Relaxed structures: Pm-3m PrCd(100) on Pbam PbZrO3(001)

9 cells of PrCd(100) on 2 of PbZrO3(001), with [001] along [100]; the film is strained by +2.2% and +1.8% in the plane and −4.2% along its normal. The learned potential PET-MAD placed the film on the substrate, for up to three pairs of terminations. DFT then relaxed up to 6 Å on each side of the interface, with the rest of the substrate held and the rest of the film rigid, and the same atoms of each slab alone.

The strained slab of Pm-3m PrCd(100) alone (27 Cd and 27 Pr atoms), relaxed in r2SCAN+rVV10:
54
Lattice="11.761 0 0 0 11.8044 0 0 0 22.4" pbc="T T F"
Cd 2.953 3.899 6.571
Cd 6.873 3.899 6.571
Cd 10.794 3.899 6.571
Cd 2.953 7.834 6.571
Cd 6.873 7.834 6.571
Cd 10.794 7.834 6.571
Cd 2.953 11.768 6.571
Cd 6.873 11.768 6.571
Cd 10.794 11.768 6.571
Pr 0.992 1.932 8.376
Pr 4.912 1.932 8.376
Pr 8.832 1.932 8.376
Pr 0.992 5.867 8.376
Pr 4.912 5.867 8.376
Pr 8.832 5.867 8.376
Pr 0.992 9.801 8.376
Pr 4.912 9.801 8.376
Pr 8.832 9.801 8.376
Cd 2.953 3.903 10.3
Cd 6.873 3.903 10.3
Cd 10.794 3.903 10.3
Cd 2.953 7.838 10.3
Cd 6.873 7.838 10.3
Cd 10.794 7.838 10.3
Cd 2.953 11.773 10.3
Cd 6.873 11.773 10.3
Cd 10.794 11.773 10.3
Pr 0.99 1.936 12.178
Pr 4.91 1.936 12.178
Pr 8.831 1.936 12.178
Pr 0.99 5.871 12.178
Pr 4.91 5.871 12.178
Pr 8.831 5.871 12.178
Pr 0.99 9.806 12.178
Pr 4.91 9.806 12.178
Pr 8.831 9.806 12.178
Cd 2.952 3.898 14.156
Cd 6.873 3.898 14.156
Cd 10.793 3.898 14.156
Cd 2.952 7.833 14.156
Cd 6.873 7.833 14.156
Cd 10.793 7.833 14.156
Cd 2.952 11.768 14.156
Cd 6.873 11.768 14.156
Cd 10.793 11.768 14.156
Pr 0.991 1.928 15.863
Pr 4.911 1.928 15.863
Pr 8.832 1.928 15.863
Pr 0.991 5.863 15.863
Pr 4.911 5.863 15.863
Pr 8.832 5.863 15.863
Pr 0.991 9.797 15.863
Pr 4.911 9.797 15.863
Pr 8.832 9.797 15.863
